Relaxed structures from a DFT study of these cases:
- an O vacancy with added NH near the interface of amorphous HfO2 on amorphous In3GaZn2O8
- an O vacancy near the interface of amorphous HfO2 on amorphous In3GaZn2O8

They can include metastable forms and reference structures, such as a clean host or a free molecule. Learned potentials proposed many of the starting structures, and made any amorphous part.

A periodic cell (Ga10HHf40In30NO159Zn20, charge +4), relaxed in r2SCAN:
261
Lattice="11 0 0 0 11 0 0 0 26.6804" pbc="T T T"
O 7.894 0.92 0.06
O 4.352 5.708 0.342
In 1.736 9.25 0.271
O 5.074 0.012 0.554
O 3.474 8.238 0.75
Ga 0.857 4.087 0.758
O 10.534 5.407 0.924
In 9.649 1.831 0.964
Zn 5.035 1.904 1.054
O 0.398 7.801 1.161
O 6.99 5.329 1.448
Zn 6.937 7.422 1.455
O 7.447 9.591 1.494
O 8.87 7.348 1.616
In 9.675 9.402 1.807
O 0.585 2.621 1.927
O 0.751 10.21 1.942
In 1.888 0.959 2.032
O 1.943 5.03 2.044
In 4.838 9.494 1.972
Zn 7.204 0.427 2.088
In 3.672 6.481 2.12
In 8.893 5.268 2.32
O 3.572 2.175 2.395
Ga 0.748 6.462 2.425
O 9.223 0.403 2.499
O 6.392 2.262 2.517
Zn 5.934 4.127 2.485
O 9.131 3.204 2.747
O 5.402 7.607 2.775
O 3.173 10.426 2.998
Zn 3.023 3.775 3.322
O 2.143 7.312 3.341
O 4.593 5.006 3.519
O 5.874 10.711 3.493
O 10.529 5.894 3.684
In 1.593 9.238 3.748
Zn 4.359 0.902 3.764
Zn 7.78 2.325 3.904
In 10.979 3.423 3.936
O 10.317 9.11 3.901
O 0.74 1.311 4.237
O 7.909 5.672 4.197
In 10.031 0.141 4.555
In 5.811 6.61 4.648
In 9.29 7.402 4.678
O 1.856 3.802 4.88
O 8.091 0.688 4.995
O 7.321 8.095 4.983
In 6.709 9.981 5.314
O 3.652 1.503 5.406
O 7.12 3.079 5.596
O 9.815 3.682 5.64
Ga 8.135 4.663 5.763
O 3.928 6.942 5.76
O 1.912 9.235 5.809
In 2.651 5.305 6.114
In 1.655 1.579 6.157
O 6.314 5.428 6.293
O 4.79 9.8 6.332
O 9.965 8.151 6.508
Ga 3.45 8.523 6.542
O 10.811 0.242 6.574
Zn 5.51 3.55 6.56
Ga 4.322 0.53 6.824
In 7.704 1.491 6.982
Zn 0.385 9.375 6.98
O 7.447 10.44 7.236
O 3.851 4.073 7.256
O 8.843 5.529 7.292
O 1.009 5.677 7.285
O 5.622 1.665 7.445
In 10.565 4.133 7.631
O 2.769 0.536 7.788
Ga 9.18 7.263 7.85
O 0.932 2.495 7.967
O 9.14 2.402 8.11
Zn 6.678 6.049 8.064
O 2.967 8.224 8.374
In 10.477 0.774 8.61
O 6.555 4.088 8.672
Zn 1.384 6.867 8.727
O 7.593 7.684 8.701
O 0.589 9.817 8.952
In 7.032 9.778 9.111
In 4.565 4.452 9.203
O 10.427 7.208 9.234
Zn 2.164 2.28 9.435
In 2.723 10.152 9.378
Zn 5.444 1.435 9.461
O 5.423 6.443 9.625
O 4.925 10.528 9.61
O 10.078 4.426 9.728
O 2.879 5.513 9.718
O 9.066 10.198 9.733
O 7.302 1.303 9.83
In 8.141 3.371 9.805
O 4.066 2.624 10.049
Ga 10.361 8.908 10.177
In 3.742 7.399 10.317
O 10.482 1.374 10.6
O 2.284 0.68 10.707
Ga 9.703 5.986 10.726
O 1.501 7.321 10.792
In 6.925 7.116 11.014
O 7.925 5.308 11.141
O 6.545 9.14 11.102
In 8.588 0.649 11.341
O 1.74 3.182 11.335
O 9.083 7.72 11.265
In 1.672 5.232 11.367
O 3.39 9.16 11.392
Ga 5.046 10.138 11.578
Zn 0.773 0.32 11.832
O 8.549 2.786 11.89
O 10.998 9.523 11.896
In 3.489 1.939 12.025
In 10.684 3.03 12.036
O 10.709 5.262 12.169
O 5.375 0.906 12.304
O 5.216 6.856 12.415
O 4.821 3.884 12.602
In 1.536 8.212 12.679
H 6.208 2.667 12.947
Zn 7.921 4.384 12.869
O 2.477 6.123 13.129
In 9.242 8.726 13.102
O 8.142 10.628 13.081
O 10.712 1.225 13.207
Ga 4.233 5.576 13.249
N 6.015 3.624 13.27
O 2.483 0.919 13.572
O 5.104 9.784 13.587
O 10.834 7.483 13.799
O 7.72 7.614 13.942
Zn 5.858 8.012 13.928
O 0.794 3.672 13.975
Hf 6.276 0.291 14.284
O 9.057 4.616 14.369
Hf 10.995 5.541 14.36
Zn 3.303 10.326 14.391
O 2.414 8.57 14.541
Zn 9.613 0.491 14.712
Hf 1.008 1.83 14.82
O 5.137 1.861 15.082
O 4.341 5.317 15.053
O 0.37 10.79 15.419
O 7.937 0.202 15.505
Zn 8.213 6.672 15.512
Hf 3.144 7.06 15.637
O 10.191 2.217 15.714
O 4.976 7.924 15.665
Hf 5.686 3.831 15.754
O 1.484 5.866 15.825
O 5.607 10.654 16.118
O 2.365 2.348 16.23
O 9.966 5.912 16.183
O 7.404 2.726 16.285
O 6.916 5.346 16.299
O 2.941 10.686 16.306
Hf 9.149 3.82 16.367
Hf 4.243 1.123 16.875
Hf 1.22 9.718 16.853
O 7.633 7.877 17.041
Hf 5.812 8.9 17.232
O 4.625 3.355 17.303
O 2.477 7.9 17.344
Hf 7.777 0.909 17.381
O 10.746 8.211 17.425
O 0.052 4.051 17.535
Hf 0.507 6.288 17.63
O 9.492 10.661 17.721
Hf 1.934 3.28 17.932
O 8.585 4.623 18.157
O 5.904 1.241 18.295
O 9.135 2.053 18.346
Hf 7.051 5.985 18.305
O 5.251 7.361 18.408
Hf 8.999 8.78 18.381
O 4.468 9.905 18.525
O 7.196 10.012 18.497
O 1.218 10.67 18.571
O 3.307 1.861 18.679
O 2.099 5.162 18.671
O 0.809 2.13 19.151
Hf 10.398 0.552 19.346
O 5.933 4.777 19.272
Hf 9.997 3.665 19.448
Hf 5.213 2.968 19.464
O 10.632 5.859 19.487
O 8.282 7.151 19.493
Hf 3.6 8.165 19.454
O 1.501 7.742 19.814
O 9.965 9.454 20.052
Hf 5.864 10.693 20.053
Hf 2.458 0.684 20.154
O 6.793 2.411 20.517
Hf 1.505 5.788 20.645
O 3.618 6.515 20.621
O 4.487 1.026 20.739
O 8.643 4.508 20.694
O 9.764 1.969 20.781
O 2.697 9.738 20.792
O 5.044 9.019 20.919
O 0.439 4.005 21.04
O 0.588 0.192 21.069
O 4.275 3.673 21.14
Hf 9.264 6.337 21.157
Hf 0.681 9.068 21.245
O 7.324 10.627 21.367
O 2.273 1.943 21.75
O 0.08 6.969 21.884
Hf 7.497 3.453 22.01
Hf 0.289 2.168 22.133
O 8.023 7.611 22.11
Hf 4.392 5.485 22.215
O 6.407 5.176 22.388
O 2.251 5.632 22.529
Hf 3.886 9.138 22.642
Hf 4.141 2.15 22.675
Hf 8.197 9.527 22.686
O 10.205 9.393 22.84
O 1.951 8.555 22.86
O 4.189 0.038 23.144
O 8.85 5.333 23.078
O 6.188 2.35 23.279
O 8.877 2.606 23.338
O 4.783 7.355 23.279
O 4.027 4.051 23.621
O 0.591 0.68 23.762
O 0.433 3.264 23.847
Hf 7.26 6.562 23.805
Hf 1.355 6.842 23.84
O 7.256 8.629 24.279
O 8.591 10.914 24.306
O 3.22 1.848 24.588
Hf 9.715 4.203 24.583
Hf 7.49 1.718 24.731
Hf 10.502 10.247 24.721
O 10.934 5.9 24.919
O 3.751 9.192 24.886
O 6.129 0.175 24.953
O 5.762 5.784 25.008
O 2.811 6.283 25.066
Hf 4.124 0.121 25.288
Hf 1.179 1.891 25.302
O 0.583 8.49 25.268
O 8.421 6.242 25.499
O 8.069 3.482 25.586
Hf 3.873 4.286 25.594
Hf 4.485 7.359 25.603
Hf 7.287 9.851 26.052
O 10.841 0.56 26.244
O 10.618 3.124 26.224
O 9.293 9.137 26.238
O 5.34 3.114 26.3
O 2.189 3.504 26.312
Zn 6.768 4.699 26.323
Hf 10.052 7.114 26.354
O 2.39 0.307 26.532
O 6.044 8.279 26.588

A periodic cell (Ga10HHf40In30NO159Zn20, charge +2), relaxed in r2SCAN:
261
Lattice="11 0 0 0 11 0 0 0 26.6804" pbc="T T T"
O 7.921 0.944 -0.002
O 4.344 5.706 0.339
In 1.744 9.239 0.271
O 5.075 10.992 0.536
Ga 0.853 4.069 0.753
O 3.486 8.235 0.754
O 10.541 5.39 0.922
In 9.643 1.816 0.956
Zn 5.081 1.873 1.065
O 0.427 7.776 1.143
O 6.993 5.289 1.447
Zn 6.931 7.387 1.424
O 7.449 9.62 1.479
O 8.88 7.333 1.587
In 9.649 9.393 1.81
O 0.59 2.6 1.914
O 0.746 10.194 1.932
In 1.896 0.942 2.018
O 1.951 5.012 2.036
In 4.881 9.491 1.979
In 3.681 6.476 2.126
Zn 7.241 0.403 2.216
In 8.895 5.271 2.318
O 3.582 2.157 2.393
Ga 0.757 6.446 2.413
O 9.258 0.408 2.509
O 6.409 2.256 2.525
Zn 5.935 4.112 2.509
O 9.15 3.207 2.746
O 5.412 7.593 2.775
O 3.175 10.407 2.981
Zn 3.032 3.759 3.317
O 2.147 7.296 3.342
O 4.591 5.005 3.526
O 5.859 10.69 3.549
O 10.545 5.89 3.682
In 1.6 9.225 3.741
Zn 4.346 0.882 3.777
Zn 7.8 2.354 3.914
In 10.985 3.425 3.939
O 10.326 9.104 3.901
O 0.752 1.317 4.246
O 7.927 5.678 4.198
In 10.046 0.141 4.558
In 5.829 6.62 4.655
In 9.308 7.394 4.687
O 1.865 3.808 4.877
O 8.106 0.692 4.993
O 7.345 8.108 4.971
In 6.721 9.98 5.349
O 3.653 1.493 5.419
O 7.123 3.092 5.593
O 9.825 3.697 5.645
Ga 8.128 4.678 5.782
O 3.933 6.95 5.764
O 1.923 9.223 5.807
In 2.659 5.309 6.118
In 1.664 1.583 6.168
O 6.341 5.467 6.299
O 4.804 9.791 6.373
O 9.982 8.153 6.516
O 10.827 0.237 6.577
Zn 5.497 3.562 6.565
Ga 3.457 8.522 6.565
Ga 4.33 0.528 6.841
In 7.7 1.508 6.976
Zn 0.406 9.373 6.991
O 7.492 10.447 7.248
O 3.837 4.088 7.278
O 8.867 5.537 7.308
O 1.024 5.689 7.3
O 5.632 1.651 7.459
In 10.579 4.141 7.636
O 2.767 0.519 7.787
Ga 9.194 7.271 7.864
O 0.945 2.499 7.973
O 9.144 2.411 8.106
Zn 6.676 6.079 8.065
O 2.976 8.229 8.399
In 10.478 0.777 8.605
O 6.561 4.104 8.672
O 7.61 7.708 8.71
Zn 1.412 6.859 8.758
O 0.604 9.818 8.961
In 7.049 9.814 9.131
In 4.571 4.471 9.213
O 10.446 7.215 9.247
In 2.733 10.168 9.4
Zn 5.454 1.454 9.469
Zn 2.167 2.297 9.46
O 5.431 6.469 9.62
O 4.936 10.539 9.618
O 10.105 4.424 9.739
O 9.086 10.211 9.743
O 7.314 1.289 9.829
In 8.146 3.386 9.8
O 2.895 5.538 9.77
O 4.074 2.64 10.041
Ga 10.376 8.921 10.191
In 3.765 7.418 10.364
O 10.522 1.379 10.58
O 2.33 0.711 10.726
Ga 9.719 5.998 10.724
O 1.509 7.34 10.829
In 6.936 7.129 11.015
O 7.948 5.334 11.116
O 6.544 9.148 11.115
In 8.625 0.685 11.347
O 1.754 3.217 11.339
O 9.1 7.742 11.27
In 1.706 5.264 11.438
O 3.397 9.188 11.413
Ga 5.052 10.167 11.581
Zn 0.812 0.348 11.84
O 8.576 2.812 11.857
O 0.004 9.555 11.908
In 10.688 3.061 11.986
In 3.541 2.012 12.057
O 10.722 5.296 12.172
O 5.394 0.913 12.317
O 5.203 6.871 12.405
O 4.779 3.894 12.589
In 1.516 8.243 12.705
Zn 7.842 4.386 12.849
H 6.226 2.744 13.113
In 9.226 8.75 13.104
O 8.148 10.646 13.068
O 10.708 1.259 13.185
Ga 4.261 5.549 13.25
O 2.512 6.196 13.194
N 6.029 3.703 13.403
O 2.477 0.952 13.562
O 5.092 9.802 13.607
O 10.806 7.503 13.818
O 7.697 7.633 13.935
Zn 5.832 8.022 13.92
O 0.809 3.712 13.959
Hf 6.267 0.307 14.291
O 9.042 4.631 14.352
Hf 10.952 5.549 14.359
Zn 3.286 10.364 14.379
O 2.359 8.622 14.577
Zn 9.618 0.508 14.692
Hf 0.993 1.871 14.79
O 5.081 1.82 15.099
O 4.325 5.336 15.073
O 0.369 10.808 15.41
O 7.947 0.196 15.487
Zn 8.19 6.659 15.485
Hf 3.114 7.046 15.589
O 10.179 2.245 15.688
Hf 5.67 3.82 15.711
O 4.942 7.933 15.656
O 1.454 5.862 15.823
O 2.334 2.33 16.228
O 9.939 5.914 16.194
O 5.648 10.657 16.152
O 7.381 2.705 16.265
O 6.918 5.325 16.288
O 2.955 10.674 16.307
Hf 9.116 3.823 16.352
Hf 1.228 9.709 16.811
Hf 4.244 1.118 16.882
O 7.615 7.864 17.028
Hf 5.795 8.884 17.225
O 4.591 3.331 17.287
O 2.466 7.869 17.329
Hf 7.755 0.885 17.363
O 10.74 8.209 17.411
O 0.042 4.047 17.533
Hf 0.504 6.287 17.628
O 9.469 10.643 17.705
Hf 1.931 3.27 17.921
O 8.568 4.599 18.157
O 5.895 1.23 18.308
O 9.12 2.031 18.326
Hf 7.039 5.965 18.288
O 5.239 7.344 18.406
Hf 8.988 8.762 18.365
O 4.455 9.887 18.526
O 7.184 9.99 18.502
O 1.21 10.65 18.548
O 3.291 1.852 18.688
O 2.091 5.153 18.673
O 0.795 2.113 19.132
Hf 10.392 0.535 19.318
O 5.913 4.771 19.26
Hf 5.195 2.964 19.448
Hf 9.983 3.646 19.429
Hf 3.585 8.144 19.438
O 10.619 5.845 19.483
O 8.269 7.133 19.478
O 1.485 7.721 19.799
O 9.954 9.434 20.037
Hf 5.852 10.678 20.049
Hf 2.445 0.667 20.146
O 6.776 2.414 20.509
Hf 1.491 5.769 20.64
O 3.605 6.507 20.624
O 4.474 1.01 20.736
O 8.641 4.491 20.692
O 9.754 1.945 20.756
O 2.683 9.718 20.779
O 5.033 9.003 20.913
O 0.429 3.984 21.029
O 0.574 0.173 21.052
O 4.261 3.664 21.135
Hf 9.251 6.322 21.146
Hf 0.669 9.05 21.232
O 7.306 10.615 21.371
O 2.257 1.924 21.743
O 0.069 6.953 21.874
Hf 7.481 3.445 22.003
Hf 0.267 2.151 22.122
O 8.011 7.598 22.098
Hf 4.383 5.474 22.214
O 6.398 5.171 22.384
O 2.238 5.617 22.526
Hf 3.877 9.123 22.633
Hf 4.134 2.136 22.665
Hf 8.191 9.511 22.682
O 1.941 8.54 22.847
O 10.203 9.371 22.828
O 4.184 0.022 23.135
O 8.847 5.332 23.069
O 6.178 2.336 23.263
O 8.892 2.593 23.302
O 4.771 7.346 23.273
O 4.022 4.039 23.62
O 0.585 0.668 23.747
O 0.432 3.253 23.834
Hf 7.259 6.558 23.811
Hf 1.35 6.832 23.841
O 7.262 8.621 24.276
O 8.602 10.904 24.275
O 3.212 1.83 24.574
Hf 9.714 4.2 24.567
Hf 7.508 1.696 24.709
Hf 10.501 10.231 24.713
O 6.131 0.169 24.94
O 10.932 5.89 24.916
O 3.74 9.183 24.881
O 5.758 5.777 25.008
O 2.805 6.277 25.061
Hf 4.127 0.111 25.282
Hf 1.172 1.88 25.287
O 0.587 8.482 25.26
O 8.045 3.495 25.521
O 8.423 6.241 25.492
Hf 3.868 4.283 25.594
Hf 4.486 7.357 25.609
Hf 7.287 9.865 26.083
O 10.847 0.546 26.228
O 10.604 3.112 26.21
O 9.296 9.134 26.227
O 5.318 3.107 26.312
O 2.178 3.496 26.294
Zn 6.753 4.67 26.326
Hf 10.049 7.11 26.362
O 2.392 0.3 26.524
O 6.042 8.271 26.573

A periodic cell (Ga10HHf40In30NO159Zn20, charge +4, net moment 2 μB), relaxed in r2SCAN:
261
Lattice="11 0 0 0 11 0 0 0 26.6804" pbc="T T T"
O 7.885 0.899 0.084
O 4.362 5.706 0.342
In 1.737 9.255 0.272
O 5.084 0.01 0.557
O 3.471 8.235 0.744
Ga 0.856 4.092 0.763
O 10.528 5.416 0.923
In 9.649 1.832 0.966
Zn 5.026 1.91 1.05
O 0.384 7.81 1.166
O 6.991 5.329 1.449
Zn 6.926 7.398 1.471
O 7.456 9.588 1.508
O 8.854 7.361 1.623
In 9.704 9.394 1.809
O 0.585 2.627 1.934
O 0.758 10.214 1.944
O 1.941 5.039 2.039
In 4.817 9.491 1.971
Zn 7.194 0.438 2.079
In 1.883 0.966 2.052
In 3.672 6.475 2.119
In 8.894 5.265 2.324
O 3.573 2.179 2.393
Ga 0.748 6.468 2.428
O 9.209 0.385 2.49
O 6.393 2.258 2.507
Zn 5.941 4.125 2.499
O 9.127 3.196 2.731
O 5.395 7.609 2.775
O 3.174 10.431 3.006
Zn 3.018 3.777 3.324
O 2.145 7.323 3.329
O 4.59 5.003 3.513
O 5.883 10.711 3.467
O 10.528 5.895 3.682
Zn 4.37 0.908 3.759
In 1.593 9.243 3.757
Zn 7.786 2.33 3.905
In 10.965 3.417 3.945
O 10.322 9.103 3.904
O 0.732 1.296 4.233
O 7.904 5.667 4.19
In 10.021 0.129 4.567
In 5.803 6.613 4.658
In 9.284 7.392 4.681
O 1.842 3.797 4.87
O 7.319 8.103 4.945
O 8.084 0.683 4.987
In 6.712 9.98 5.312
O 3.651 1.498 5.399
O 7.086 3.073 5.569
O 9.785 3.67 5.632
O 3.905 6.933 5.749
Ga 8.091 4.66 5.769
O 1.901 9.229 5.813
In 2.623 5.301 6.119
In 1.65 1.571 6.157
O 6.304 5.439 6.291
O 4.783 9.789 6.309
Zn 5.443 3.529 6.496
O 9.942 8.148 6.512
Ga 3.442 8.514 6.535
O 10.807 0.228 6.572
Ga 4.315 0.517 6.818
In 7.669 1.502 6.971
Zn 0.372 9.36 6.984
O 3.801 4.047 7.242
O 7.451 10.438 7.231
O 8.832 5.516 7.294
O 0.971 5.676 7.27
O 5.604 1.644 7.452
In 10.539 4.119 7.625
O 2.757 0.518 7.775
Ga 9.159 7.248 7.851
O 0.911 2.481 7.958
O 9.116 2.392 8.104
Zn 6.659 6.031 8.064
O 2.952 8.215 8.364
In 10.446 0.759 8.602
O 6.545 4.08 8.684
Zn 1.359 6.848 8.721
O 7.574 7.675 8.705
O 0.575 9.801 8.951
In 7.02 9.778 9.104
In 4.543 4.429 9.167
O 10.408 7.194 9.234
Zn 2.144 2.273 9.424
In 2.708 10.141 9.37
Zn 5.425 1.421 9.453
O 5.403 6.426 9.629
O 4.903 10.509 9.612
O 10.069 4.409 9.732
O 2.859 5.495 9.698
O 9.054 10.184 9.73
O 7.281 1.288 9.838
In 8.127 3.356 9.809
O 4.045 2.609 10.041
Ga 10.345 8.893 10.174
In 3.719 7.386 10.289
O 10.454 1.361 10.589
O 2.257 0.66 10.7
Ga 9.696 5.974 10.725
O 1.488 7.307 10.782
In 6.918 7.112 10.993
O 7.916 5.302 11.145
O 6.546 9.138 11.099
In 8.569 0.636 11.34
O 1.72 3.167 11.321
O 9.075 7.709 11.27
In 1.664 5.217 11.358
O 3.384 9.134 11.398
Ga 5.04 10.122 11.576
Zn 0.735 0.304 11.812
O 8.532 2.777 11.899
O 10.991 9.505 11.893
In 3.453 1.903 12.005
In 10.672 3.016 12.017
O 10.699 5.249 12.171
O 5.362 0.901 12.296
O 5.258 6.839 12.439
O 4.762 3.862 12.6
H 6.153 2.617 12.738
In 1.55 8.206 12.67
Zn 7.976 4.399 12.868
N 5.989 3.577 13.087
O 2.481 6.115 13.11
In 9.252 8.721 13.104
O 8.139 10.629 13.089
O 10.729 1.23 13.209
Ga 4.234 5.59 13.254
O 2.506 0.92 13.598
O 5.113 9.784 13.583
O 10.853 7.477 13.795
Zn 5.88 8.018 13.933
O 0.814 3.679 13.972
O 7.741 7.634 13.976
Hf 6.284 0.3 14.279
O 9.059 4.628 14.39
Hf 0.01 5.54 14.361
Zn 3.315 10.319 14.399
O 2.432 8.561 14.54
Zn 9.624 0.498 14.721
Hf 1.019 1.842 14.815
O 5.176 1.906 15.075
O 4.356 5.311 15.052
O 0.377 10.793 15.426
O 7.938 0.231 15.51
Zn 8.232 6.678 15.533
O 10.208 2.228 15.723
Hf 3.161 7.07 15.654
O 4.993 7.925 15.672
Hf 5.69 3.846 15.802
O 1.503 5.872 15.829
O 5.597 10.662 16.103
O 2.385 2.356 16.233
O 9.988 5.919 16.188
O 7.414 2.752 16.319
O 6.916 5.369 16.321
O 2.947 10.69 16.316
Hf 9.167 3.829 16.38
Hf 4.247 1.135 16.865
Hf 1.222 9.73 16.861
O 7.647 7.89 17.056
Hf 5.825 8.912 17.235
O 4.63 3.388 17.33
Hf 7.79 0.929 17.388
O 2.488 7.91 17.354
O 10.757 8.218 17.434
O 0.07 4.06 17.546
Hf 0.519 6.294 17.631
O 9.507 10.673 17.727
Hf 1.949 3.287 17.936
O 8.609 4.641 18.167
O 5.908 1.253 18.287
Hf 7.068 5.993 18.323
O 9.153 2.065 18.357
O 5.264 7.373 18.413
Hf 9.011 8.794 18.388
O 4.483 9.914 18.531
O 7.207 10.03 18.498
O 1.227 10.68 18.581
O 3.32 1.86 18.675
O 2.115 5.169 18.678
O 0.824 2.14 19.163
O 5.956 4.781 19.294
Hf 10.409 0.563 19.354
Hf 5.226 2.974 19.473
Hf 10.011 3.677 19.455
O 10.649 5.869 19.496
O 8.299 7.166 19.507
Hf 3.615 8.175 19.457
O 1.514 7.753 19.824
O 9.977 9.468 20.061
Hf 5.875 10.707 20.053
Hf 2.47 0.692 20.155
O 6.805 2.399 20.52
Hf 1.52 5.798 20.646
O 3.633 6.525 20.626
O 4.496 1.036 20.742
O 8.655 4.518 20.703
O 9.773 1.982 20.794
O 2.709 9.747 20.798
O 5.058 9.031 20.925
O 0.601 0.203 21.077
O 4.285 3.678 21.146
O 0.452 4.017 21.05
Hf 9.279 6.344 21.163
Hf 0.694 9.079 21.25
O 7.337 10.632 21.369
O 2.285 1.953 21.753
O 0.092 6.979 21.895
Hf 7.509 3.451 22.005
Hf 0.304 2.179 22.135
O 8.034 7.616 22.118
Hf 4.404 5.492 22.215
O 6.419 5.175 22.394
O 2.264 5.641 22.533
Hf 3.898 9.145 22.645
Hf 4.146 2.158 22.678
Hf 8.202 9.532 22.688
O 10.209 9.403 22.846
O 1.962 8.565 22.868
O 4.19 0.046 23.149
O 8.862 5.34 23.087
O 6.194 2.357 23.284
O 4.795 7.358 23.282
O 8.872 2.612 23.352
O 4.034 4.059 23.623
O 0.597 0.686 23.771
Hf 7.268 6.561 23.803
Hf 1.362 6.849 23.839
O 0.435 3.269 23.855
O 7.254 8.632 24.283
O 8.589 10.919 24.317
O 3.224 1.857 24.593
Hf 9.719 4.205 24.591
Hf 7.483 1.728 24.735
Hf 10.505 10.255 24.725
O 10.942 5.905 24.921
O 3.771 9.196 24.889
O 6.131 0.178 24.951
O 5.773 5.788 25.013
O 2.821 6.294 25.069
Hf 4.127 0.127 25.29
Hf 1.184 1.895 25.31
O 0.584 8.497 25.271
O 8.424 6.24 25.504
O 8.082 3.472 25.614
Hf 3.877 4.286 25.595
Hf 4.494 7.36 25.603
Hf 7.289 9.853 26.038
O 10.625 3.128 26.231
O 9.292 9.14 26.241
O 10.839 0.565 26.252
O 5.349 3.106 26.286
O 2.192 3.511 26.318
Zn 6.771 4.697 26.326
Hf 10.053 7.114 26.348
O 2.394 0.309 26.534
O 6.057 8.287 26.613
